Relaxed structures from a DFT study of As on B's site at the intrinsic stacking fault on (111) in BN (F-43m)

They can include metastable forms and reference structures, such as a clean host or a free molecule. Learned potentials proposed many of the starting structures, and made any amorphous part.

A guest at one site (AsB131N132), relaxed in r2SCAN:
264
Lattice="7.6573 -4.4209 0 0 8.8419 0 0 0 22.9619" pbc="T T T"
N 6.378 -2.213 1.538
N 2.549 -0.002 1.537
N 5.102 -0.002 1.537
N 7.654 -0.002 1.537
N 1.273 2.207 1.537
N 3.826 2.208 1.538
N 6.378 2.208 1.538
N 2.55 4.418 1.537
N 5.102 4.419 1.538
N 7.654 4.419 1.538
N 1.273 6.629 1.538
N 3.826 6.629 1.537
B 7.653 -2.95 2.057
B 3.824 -0.738 2.054
B 6.377 -0.739 2.056
B 2.548 1.471 2.056
B 5.101 1.471 2.057
B 7.653 1.471 2.057
B 1.273 3.68 2.054
B 3.825 3.682 2.057
B 6.377 3.681 2.057
B 2.549 5.891 2.056
B 5.101 5.892 2.057
B 1.272 8.102 2.057
N 7.65 -2.952 3.615
N 3.82 -0.739 3.61
N 6.373 -0.74 3.614
N 2.546 1.469 3.614
N 5.099 1.47 3.616
N 7.651 1.468 3.615
N 1.27 3.677 3.61
N 3.823 3.68 3.616
N 6.374 3.679 3.616
N 2.546 5.889 3.614
N 5.097 5.891 3.615
N 1.269 8.101 3.615
B 5.092 -1.475 4.128
B 7.649 -1.478 4.131
B 1.268 0.732 4.134
B 3.822 0.734 4.132
B 6.374 0.732 4.135
B 2.547 2.942 4.132
B 5.098 2.943 4.137
B 7.648 2.942 4.135
B 1.269 5.147 4.128
B 3.822 5.153 4.135
B 6.373 5.152 4.135
B 2.545 7.363 4.131
N 5.085 -1.473 5.681
N 7.645 -1.479 5.688
N 1.268 0.731 5.694
N 3.82 0.734 5.691
N 6.371 0.731 5.696
N 2.546 2.941 5.691
N 5.095 2.941 5.699
N 7.647 2.939 5.693
N 1.267 5.139 5.681
N 3.819 5.152 5.696
N 6.369 5.152 5.693
N 2.542 7.36 5.688
B 6.352 -2.207 6.193
B 2.547 -0.005 6.206
B 5.092 -0.002 6.211
B 7.646 -0.011 6.211
B 1.269 2.208 6.206
B 3.819 2.205 6.216
B 6.372 2.203 6.219
B 2.545 4.41 6.211
B 5.094 4.416 6.219
B 7.647 4.415 6.216
B 1.265 6.604 6.193
B 3.814 6.627 6.211
N 6.333 -2.195 7.728
N 1.266 6.581 7.727
N 2.551 -0.011 7.763
N 5.089 0.003 7.776
N 7.643 -0.012 7.777
N 1.266 2.215 7.763
N 3.815 2.202 7.783
N 6.37 2.202 7.782
N 2.547 4.405 7.776
N 5.092 4.415 7.782
N 7.651 4.417 7.784
N 3.812 6.625 7.777
B 7.607 -2.889 8.23
B 1.302 8.032 8.23
B 3.823 -0.743 8.3
B 6.355 -0.727 8.292
B 2.535 1.463 8.294
B 5.091 1.472 8.307
B 7.644 1.455 8.296
B 1.268 3.681 8.3
B 3.821 3.673 8.307
B 6.369 3.677 8.302
B 2.548 5.866 8.292
B 5.082 5.892 8.296
N 7.473 -2.714 9.703
N 1.387 7.828 9.703
N 3.834 -0.745 9.874
N 6.34 -0.687 9.873
N 7.641 1.446 9.871
N 2.561 1.478 9.872
N 5.089 1.478 9.878
N 1.272 3.692 9.874
N 3.825 3.668 9.878
N 6.364 3.674 9.853
N 2.575 5.833 9.873
N 5.073 5.894 9.871
B 6.366 -3.672 10.394
B 5.098 -1.469 10.402
B 7.613 -1.388 10.367
B 3.826 0.733 10.415
B 6.361 0.751 10.401
B 2.548 2.946 10.415
B 5.097 2.943 10.396
B 1.277 5.149 10.402
B 3.831 5.133 10.401
B 0.004 7.349 10.394
B 2.605 7.286 10.366
As 0.968 0.558 10.517
N 6.392 -3.662 11.997
N 2.565 -1.472 11.987
N 5.112 -1.466 11.988
N 3.844 0.745 12.003
N 6.39 0.746 11.988
N 0.008 2.957 11.987
N 2.568 2.957 12.004
N 5.118 2.955 11.985
N 1.287 5.16 11.988
N 3.841 5.161 11.988
N 0.025 7.367 11.998
N 1.364 0.787 12.281
B 5.112 -2.938 12.524
B 3.842 -0.732 12.523
B 6.388 -0.727 12.519
B 5.124 1.481 12.521
B 1.288 3.693 12.523
B 3.845 3.697 12.521
B 6.398 3.694 12.511
B 0.012 5.896 12.524
B 2.565 5.895 12.519
B 1.307 -0.751 12.602
B 0.004 1.507 12.601
B 2.616 1.51 12.61
N 5.113 -2.937 14.102
N 3.84 -0.728 14.104
N 6.391 -0.728 14.099
N -0.001 1.495 14.146
N 5.125 1.483 14.102
N 1.289 3.689 14.104
N 3.847 3.696 14.102
N 6.399 3.694 14.098
N 0.013 5.896 14.102
N 2.566 5.898 14.099
N 1.294 8.094 14.146
N 2.601 1.501 14.164
B 6.385 -3.676 14.637
B 2.572 -1.475 14.641
B 5.116 -1.465 14.625
B 3.856 0.747 14.647
B 6.395 0.744 14.624
B 0.008 2.964 14.641
B 2.576 2.966 14.647
B 5.122 2.957 14.622
B 1.289 5.162 14.625
B 3.842 5.166 14.624
B 0.01 7.367 14.637
B 1.298 0.749 14.657
N 6.388 -3.68 16.193
N 2.568 -1.471 16.195
N 5.117 -1.468 16.188
N 1.289 0.744 16.202
N 3.848 0.74 16.2
N 6.393 0.743 16.188
N 0.011 2.959 16.195
N 2.565 2.962 16.2
N 5.117 2.954 16.186
N 1.288 5.165 16.188
N 3.84 5.165 16.188
N 0.008 7.372 16.193
B 3.842 -2.206 16.711
B 6.39 -2.204 16.71
B 0.008 0.004 16.713
B 2.568 0.004 16.715
B 5.119 0.004 16.713
B 1.287 2.221 16.715
B 3.842 2.218 16.712
B 6.39 2.215 16.709
B 0.011 4.43 16.711
B 2.563 4.431 16.713
B 5.113 4.426 16.709
B 1.287 6.636 16.71
N 3.838 -2.207 18.269
N 6.389 -2.206 18.269
N 0.007 0.004 18.27
N 2.562 0.004 18.271
N 5.115 0.003 18.271
N 1.284 2.216 18.271
N 3.838 2.215 18.27
N 6.388 2.214 18.269
N 0.008 4.427 18.269
N 2.561 4.428 18.271
N 5.112 4.425 18.268
N 1.284 6.636 18.269
B 5.112 -2.944 18.788
B 1.283 -0.734 18.788
B 3.838 -0.734 18.789
B 6.389 -0.733 18.788
B 0.007 1.478 18.788
B 2.56 1.478 18.788
B 5.113 1.477 18.788
B 1.284 3.69 18.789
B 3.836 3.689 18.788
B 6.387 3.687 18.788
B 0.007 5.899 18.788
B 2.56 5.899 18.788
N 5.11 -2.945 20.346
N 1.281 -0.735 20.346
N 3.834 -0.735 20.347
N 6.386 -0.735 20.347
N 0.004 1.476 20.346
N 2.557 1.476 20.346
N 5.109 1.476 20.346
N 1.281 3.687 20.347
N 3.833 3.686 20.346
N 6.385 3.686 20.346
N 0.004 5.897 20.346
N 2.557 5.897 20.347
B 6.384 -3.683 20.865
B 2.556 -1.472 20.865
B 5.109 -1.472 20.865
B 1.28 0.738 20.864
B 3.832 0.738 20.865
B 6.385 0.739 20.865
B 0.004 2.949 20.865
B 2.556 2.949 20.865
B 5.108 2.949 20.865
B 1.28 5.16 20.865
B 3.832 5.16 20.865
B 0.003 7.37 20.865
N 6.382 -3.684 22.423
N 2.553 -1.474 22.423
N 5.106 -1.474 22.423
N 1.277 0.737 22.422
N 3.829 0.737 22.423
N 6.382 0.737 22.423
N 0.001 2.947 22.423
N 2.553 2.947 22.423
N 5.106 2.947 22.423
N 1.277 5.158 22.423
N 3.829 5.158 22.423
N 0.001 7.368 22.423
B 3.828 -2.211 22.941
B 6.381 -2.211 22.942
B 2.552 0 22.941
B 5.105 0 22.941
B 1.276 2.209 22.941
B 3.828 2.21 22.942
B 6.381 2.21 22.942
B 0 4.42 22.941
B 2.553 4.42 22.941
B 5.105 4.42 22.942
B 1.276 6.631 22.942
B 0 8.841 22.942

A guest at one site (AsB131N132), relaxed in r2SCAN:
264
Lattice="7.6573 -4.4209 0 0 8.8419 0 0 0 22.9619" pbc="T T T"
N 3.829 -2.21 1.539
N 6.381 -2.21 1.54
N 0.001 0 1.539
N 2.553 0 1.539
N 5.105 0 1.539
N 1.277 2.21 1.539
N 3.83 2.211 1.54
N 6.382 2.21 1.539
N 0 4.421 1.539
N 2.553 4.421 1.539
N 5.106 4.421 1.539
N 1.277 6.631 1.54
B 5.105 -2.947 2.054
B 1.277 -0.737 2.053
B 3.829 -0.736 2.052
B 6.381 -0.736 2.054
B 0 1.474 2.053
B 2.553 1.474 2.053
B 5.106 1.474 2.054
B 1.277 3.683 2.052
B 3.83 3.685 2.054
B 6.382 3.685 2.052
B 0 5.894 2.054
B 2.553 5.894 2.054
N 5.104 -2.947 3.616
N 1.277 -0.737 3.615
N 3.828 -0.736 3.613
N 6.38 -0.736 3.616
N 0 1.474 3.615
N 2.553 1.474 3.615
N 5.107 1.474 3.616
N 1.277 3.683 3.613
N 3.83 3.685 3.616
N 6.383 3.685 3.613
N 0.001 5.893 3.616
N 2.553 5.893 3.616
B 6.381 -3.684 4.128
B 2.553 -1.475 4.128
B 5.101 -1.471 4.128
B 1.277 0.737 4.129
B 3.83 0.737 4.128
B 6.382 0.737 4.132
B 0 2.948 4.128
B 2.554 2.948 4.128
B 5.109 2.95 4.128
B 1.277 5.153 4.128
B 3.829 5.158 4.132
B 0 7.367 4.128
N 6.379 -3.682 5.689
N 5.098 -1.469 5.688
N 7.655 -1.472 5.689
N 1.277 0.737 5.691
N 3.832 0.739 5.689
N 6.382 0.737 5.698
N 2.556 2.948 5.689
N 5.113 2.952 5.688
N 1.277 5.149 5.688
N 3.829 5.158 5.698
N 0.001 7.365 5.689
N 2.553 7.365 5.689
B 6.368 -2.203 6.195
B 2.556 -0.002 6.201
B 5.103 0.003 6.211
B 1.277 2.214 6.201
B 3.842 2.218 6.195
B 6.385 2.211 6.211
B -0.001 4.418 6.211
B 2.554 4.418 6.211
B 5.108 4.424 6.211
B 7.655 4.419 6.201
B 1.277 6.616 6.195
B 3.826 6.632 6.211
N 6.358 -2.197 7.744
N 3.853 2.224 7.744
N 1.277 6.604 7.744
N 2.558 -0.003 7.762
N 5.102 0.005 7.78
N 7.655 -0.005 7.78
N 1.277 2.216 7.762
N 6.387 2.211 7.78
N 2.556 4.416 7.78
N 5.108 4.426 7.78
N 7.653 4.418 7.762
N 3.823 6.632 7.78
B 7.623 -2.927 8.234
B 2.588 1.494 8.234
B 1.277 8.065 8.234
B 5.095 -2.942 8.296
B 3.829 -0.737 8.299
B 6.372 -0.73 8.296
B 5.116 1.479 8.296
B 1.277 3.684 8.299
B 3.839 3.69 8.296
B 6.382 3.684 8.299
B 0 5.883 8.296
B 2.554 5.883 8.296
N 7.511 -2.863 9.748
N 2.7 1.558 9.748
N 1.277 7.936 9.748
N 3.823 -0.733 9.871
N 6.363 -0.72 9.871
N 7.653 1.449 9.871
N 5.129 1.482 9.871
N 1.277 3.677 9.871
N 3.848 3.701 9.871
N 6.388 3.688 9.871
N 2.558 5.87 9.871
N 5.081 5.903 9.871
B 5.096 -1.468 10.412
B 7.623 -1.437 10.397
B 3.878 0.749 10.397
B 6.382 0.737 10.407
B 7.644 2.899 10.397
B 2.588 2.984 10.397
B 5.115 2.953 10.412
B 1.277 5.147 10.412
B 3.829 5.158 10.407
B 6.333 5.17 10.397
B 2.567 7.32 10.397
As 1.277 0.737 10.514
N 6.39 -3.679 11.985
N 2.544 -1.469 11.985
N 5.101 -1.471 11.985
N 3.821 0.742 11.985
N 6.382 0.737 11.982
N 0 2.937 11.985
N 2.553 2.937 11.985
N 5.11 2.95 11.985
N 1.277 5.152 11.985
N 3.829 5.158 11.982
N 0.01 7.373 11.985
B 5.101 -2.944 12.527
B 3.822 -0.733 12.527
B 6.377 -0.734 12.527
B 5.11 1.477 12.528
B 1.277 3.676 12.527
B 3.834 3.687 12.528
B 6.389 3.688 12.527
B 0.001 5.889 12.528
B 2.553 5.889 12.528
B 7.623 -2.927 12.644
B 2.588 1.494 12.644
B 1.277 8.064 12.644
N 1.277 0.737 12.705
N 3.819 -0.731 14.102
N 6.367 -0.723 14.098
N 5.125 1.479 14.098
N 7.653 1.454 14.098
N 1.277 3.673 14.102
N 3.843 3.698 14.098
N 6.392 3.69 14.102
N 2.558 5.875 14.098
N 5.086 5.9 14.098
N 7.552 -2.886 14.186
N 2.659 1.535 14.186
N 1.277 7.983 14.186
B 1.277 0.737 14.409
B 5.095 -1.467 14.626
B 6.382 0.737 14.625
B 5.116 2.954 14.626
B 1.277 5.145 14.626
B 3.829 5.158 14.625
B 6.355 -3.67 14.662
B 7.632 -1.458 14.662
B 3.856 0.751 14.662
B 2.579 2.963 14.662
B 0 7.338 14.662
B 2.554 7.338 14.662
N 5.104 -1.473 16.188
N 7.653 -1.461 16.206
N 1.277 0.737 16.205
N 3.842 0.734 16.206
N 6.382 0.737 16.19
N 5.107 2.948 16.188
N 7.649 2.937 16.206
N 2.557 2.96 16.206
N 1.277 5.156 16.188
N 3.829 5.158 16.19
N 6.369 5.155 16.206
N 2.561 7.358 16.206
B 3.831 -2.211 16.716
B 6.38 -2.209 16.714
B 0.016 0.009 16.705
B 2.538 0.009 16.705
B 5.107 -0.001 16.716
B 1.277 2.193 16.705
B 3.831 2.212 16.714
B 6.38 2.209 16.716
B 0 4.423 16.716
B 2.553 4.423 16.716
B 5.104 4.42 16.716
B 1.277 6.629 16.714
N 3.832 -2.212 18.274
N 6.381 -2.21 18.273
N 2.555 -0.001 18.275
N 5.108 -0.002 18.274
N 1.277 2.213 18.275
N 3.83 2.211 18.273
N 6.379 2.209 18.274
N 0.001 4.424 18.274
N 2.553 4.424 18.274
N 5.103 4.419 18.274
N 7.655 4.42 18.275
N 1.277 6.63 18.273
B 5.106 -2.948 18.789
B 1.277 -0.735 18.787
B 3.829 -0.736 18.788
B 6.382 -0.737 18.789
B 0.002 1.473 18.787
B 2.551 1.473 18.787
B 5.105 1.473 18.789
B 1.277 3.683 18.788
B 3.829 3.684 18.789
B 6.382 3.684 18.788
B 0 5.895 18.789
B 2.553 5.895 18.789
N 1.277 -0.737 20.35
N 0 1.474 20.35
N 2.553 1.474 20.35
N 5.106 -2.948 20.35
N 3.83 -0.737 20.35
N 6.382 -0.737 20.35
N 5.105 1.473 20.35
N 1.277 3.685 20.35
N 3.829 3.684 20.35
N 6.381 3.684 20.35
N 0 5.895 20.35
N 2.553 5.895 20.35
B 6.382 -3.684 20.864
B 2.553 -1.473 20.864
B 5.106 -1.474 20.864
B 1.277 0.737 20.863
B 3.829 0.737 20.864
B 6.382 0.737 20.864
B 0.001 2.947 20.864
B 2.553 2.947 20.864
B 5.105 2.947 20.864
B 1.277 5.158 20.864
B 3.829 5.158 20.864
B 0.001 7.369 20.864
N 6.382 -3.684 22.426
N 2.553 -1.474 22.426
N 5.106 -1.474 22.426
N 1.277 0.737 22.425
N 3.829 0.737 22.426
N 6.382 0.737 22.425
N 0.001 2.947 22.426
N 2.553 2.947 22.426
N 5.105 2.947 22.426
N 1.277 5.158 22.426
N 3.829 5.158 22.425
N 0.001 7.368 22.426
B 3.829 -2.21 22.94
B 6.382 -2.21 22.94
B 0.001 0 22.939
B 2.553 0 22.939
B 5.105 0 22.94
B 1.277 2.21 22.939
B 3.829 2.21 22.94
B 6.382 2.21 22.94
B 0.001 4.421 22.94
B 2.553 4.421 22.94
B 5.105 4.421 22.94
B 1.277 6.631 22.94

A guest at one site (AsB131N132), relaxed in r2SCAN:
264
Lattice="7.6573 -4.4209 0 0 8.8419 0 0 0 22.9619" pbc="T T T"
N 3.832 -2.213 1.539
N 6.385 -2.213 1.539
N 0.005 -0.003 1.537
N 2.557 -0.003 1.539
N 5.109 -0.003 1.539
N 1.28 2.207 1.537
N 3.833 2.208 1.539
N 6.385 2.208 1.538
N 0.003 4.418 1.538
N 2.556 4.418 1.538
N 5.109 4.419 1.538
N 1.28 6.628 1.539
B 5.109 -2.95 2.057
B 1.281 -0.74 2.057
B 3.834 -0.74 2.058
B 6.385 -0.74 2.057
B 0.005 1.47 2.056
B 2.557 1.47 2.057
B 5.11 1.47 2.057
B 1.28 3.679 2.055
B 3.833 3.681 2.056
B 6.387 3.682 2.055
B 0.004 5.891 2.056
B 2.557 5.891 2.057
N 5.112 -2.951 3.617
N 1.284 -0.742 3.616
N 3.837 -0.742 3.616
N 6.387 -0.742 3.617
N 0.007 1.469 3.615
N 2.56 1.468 3.616
N 5.113 1.469 3.615
N 1.283 3.676 3.611
N 3.837 3.68 3.614
N 6.391 3.681 3.611
N 0.007 5.888 3.614
N 2.56 5.889 3.615
B 6.389 -3.688 4.132
B 2.562 -1.479 4.135
B 5.113 -1.479 4.137
B 1.285 0.731 4.135
B 3.838 0.73 4.135
B 6.389 0.731 4.135
B 0.006 2.941 4.132
B 2.561 2.942 4.132
B 5.118 2.945 4.129
B 1.284 5.146 4.129
B 3.837 5.153 4.135
B 0.008 7.362 4.132
N 6.391 -3.688 5.691
N 5.115 -1.48 5.7
N 1.286 0.731 5.695
N 3.842 0.73 5.694
N 6.391 0.73 5.696
N 0.007 2.94 5.691
N 2.566 2.941 5.688
N 5.126 2.948 5.682
N 1.286 5.138 5.682
N 3.839 5.151 5.696
N 0.011 7.359 5.688
N 2.564 7.359 5.694
B 6.391 -2.217 6.216
B 2.563 -0.007 6.217
B 5.116 -0.006 6.219
B 1.284 2.207 6.207
B 3.859 2.213 6.193
B 6.396 2.205 6.212
B 0.008 4.409 6.212
B 2.564 4.41 6.212
B 5.119 4.419 6.212
B 1.289 6.603 6.193
B 3.839 6.624 6.219
B 0.006 8.836 6.207
N 3.878 2.225 7.728
N 1.287 6.58 7.728
N 6.395 -2.219 7.783
N 2.559 -0.005 7.785
N 5.118 -0.007 7.782
N 1.287 2.214 7.764
N 6.399 2.203 7.778
N 0.006 4.404 7.777
N 2.567 4.408 7.778
N 5.122 4.423 7.777
N 3.84 6.622 7.782
N 0.002 8.83 7.764
B 2.603 1.531 8.23
B 1.251 8.031 8.23
B 5.119 -2.95 8.307
B 3.842 -0.745 8.303
B 6.39 -0.749 8.307
B 0.018 1.463 8.294
B 5.128 1.47 8.296
B 1.285 3.681 8.301
B 3.856 3.693 8.292
B 6.388 3.677 8.301
B 0.005 5.866 8.292
B 2.567 5.875 8.296
N 2.737 1.707 9.703
N 1.166 7.827 9.703
N 5.121 -2.944 9.879
N 7.649 -2.943 9.873
N 6.385 -0.754 9.879
N 3.846 -0.748 9.854
N 7.635 1.412 9.873
N 5.137 1.472 9.871
N 1.281 3.692 9.875
N 3.871 3.733 9.873
N 6.376 3.675 9.875
N 2.57 5.866 9.871
B 5.113 -1.479 10.397
B 3.844 0.748 10.394
B 6.379 0.711 10.401
B 0.006 2.945 10.415
B 7.605 2.865 10.367
B 2.597 3.033 10.367
B 5.113 2.951 10.403
B 1.276 5.148 10.403
B 3.849 5.171 10.401
B 6.385 5.153 10.415
B 2.55 7.348 10.394
As 1.585 0.558 10.518
N 5.092 -1.467 11.986
N 7.643 -1.465 12.004
N 6.37 0.739 11.989
N 3.818 0.758 11.998
N 7.646 2.948 11.988
N 2.545 2.956 11.988
N 5.098 2.954 11.989
N 1.266 5.159 11.989
N 3.821 5.166 11.989
N 6.366 5.165 12.004
N 2.528 7.366 11.998
N 1.19 0.786 12.282
B 3.812 -0.728 12.512
B 6.365 -0.725 12.522
B 5.098 1.483 12.524
B 7.646 1.473 12.519
B 1.265 3.692 12.523
B 3.822 3.693 12.519
B 6.368 3.688 12.523
B 2.541 5.895 12.524
B 5.086 5.901 12.522
B 7.594 -2.911 12.611
B 2.55 1.506 12.602
B 1.246 8.09 12.602
N 3.811 -0.728 14.098
N 6.364 -0.725 14.102
N 2.554 1.494 14.146
N 5.097 1.483 14.103
N 7.645 1.476 14.1
N 1.264 3.688 14.105
N 3.819 3.693 14.1
N 6.371 3.692 14.105
N 2.54 5.896 14.103
N 5.086 5.903 14.102
N 1.259 8.093 14.146
N 7.609 -2.92 14.165
B 5.089 -1.465 14.623
B 7.635 -1.456 14.648
B 3.825 0.744 14.638
B 6.369 0.744 14.625
B 7.639 2.945 14.641
B 2.545 2.963 14.641
B 5.095 2.955 14.625
B 1.264 5.161 14.625
B 3.815 5.164 14.625
B 6.354 5.168 14.648
B 2.543 7.366 14.638
B 1.255 0.748 14.658
N 5.094 -1.468 16.187
N 7.645 -1.46 16.2
N 1.264 0.743 16.202
N 3.822 0.74 16.193
N 6.371 0.743 16.188
N 7.642 2.949 16.196
N 2.543 2.958 16.196
N 5.093 2.952 16.188
N 1.265 5.164 16.188
N 3.818 5.163 16.188
N 6.362 5.16 16.2
N 2.546 7.371 16.193
B 6.369 -2.204 16.713
B 2.545 0.003 16.713
B 5.097 0.004 16.71
B 7.647 0.009 16.713
B 1.266 2.22 16.716
B 3.82 2.216 16.71
B 6.369 2.214 16.711
B 2.543 4.429 16.711
B 5.091 4.424 16.713
B 7.643 4.424 16.716
B 1.266 6.635 16.71
B 3.821 6.635 16.71
N 3.822 -2.208 18.269
N 6.373 -2.206 18.27
N 2.546 0.003 18.27
N 5.099 0.003 18.269
N 7.65 0.006 18.271
N 1.269 2.216 18.272
N 3.821 2.214 18.269
N 6.372 2.213 18.27
N 2.545 4.426 18.27
N 5.095 4.423 18.271
N 7.649 4.424 18.272
N 1.269 6.635 18.269
B 7.65 -2.944 18.789
B 3.823 -0.735 18.788
B 6.375 -0.733 18.789
B 2.546 1.477 18.788
B 5.098 1.476 18.788
B 7.65 1.477 18.789
B 1.27 3.689 18.789
B 3.821 3.687 18.789
B 6.373 3.686 18.789
B 2.546 5.898 18.788
B 5.098 5.897 18.789
B 1.27 8.108 18.788
N 7.653 -2.946 20.347
N 1.273 -0.736 20.346
N 3.825 -0.736 20.347
N 6.377 -0.735 20.347
N 2.549 1.475 20.346
N 5.101 1.475 20.347
N 7.653 1.476 20.347
N 1.272 3.686 20.347
N 3.824 3.685 20.347
N 6.377 3.685 20.347
N 2.549 5.896 20.347
N 5.101 5.896 20.347
B 2.55 -1.473 20.865
B 5.102 -1.473 20.865
B 7.654 -1.473 20.865
B 1.274 0.738 20.865
B 3.826 0.738 20.865
B 6.378 0.738 20.865
B 2.549 2.948 20.866
B 5.102 2.948 20.866
B 7.654 2.948 20.866
B 1.273 5.159 20.866
B 3.826 5.159 20.865
B 6.378 5.159 20.865
N 6.381 -3.685 22.423
N 2.553 -1.474 22.424
N 5.105 -1.474 22.424
N 1.277 0.736 22.423
N 3.829 0.736 22.424
N 6.381 0.736 22.423
N 0 2.946 22.423
N 2.552 2.946 22.423
N 5.105 2.947 22.424
N 1.276 5.157 22.424
N 3.829 5.157 22.423
N 0 7.368 22.423
B 3.83 -2.212 22.942
B 6.382 -2.212 22.942
B 0.001 -0.001 22.942
B 2.554 -0.001 22.942
B 5.106 -0.001 22.942
B 1.277 2.209 22.942
B 3.83 2.209 22.942
B 6.382 2.209 22.942
B 0.001 4.42 22.942
B 2.553 4.42 22.942
B 5.106 4.42 22.942
B 1.277 6.63 22.942
